Relaxed structures from a DFT study of the gas-phase insertion AlF3 + SiF2 → Al(SiF3)F2

They can include metastable forms and fragments. Learned potentials proposed many of the starting structures.

A free molecule (1 Al, 5 F and 1 Si atoms, singlet), relaxed in ωB97X-D3(BJ):
7
pbc="F F F"
Al 0.382 -1.184 0.64
F 0.815 -1.139 2.223
F 0.391 -2.614 -0.167
F 0.736 2.044 -0.168
Si -0.276 0.862 -0.476
F -0.333 0.694 -2.052
F -1.715 1.337 -0.002

The reactants' complex (1 Al, 5 F and 1 Si atoms, singlet), relaxed in ωB97X-D3(BJ):
7
pbc="F F F"
Al -0.937 0.087 -0.896
F -1.814 1.24 -0.094
F -1.462 -1.479 -0.841
F -0.002 0.562 -2.173
F 2.215 0.822 1.041
Si 0.949 -0.105 0.884
F 1.051 -1.127 2.08
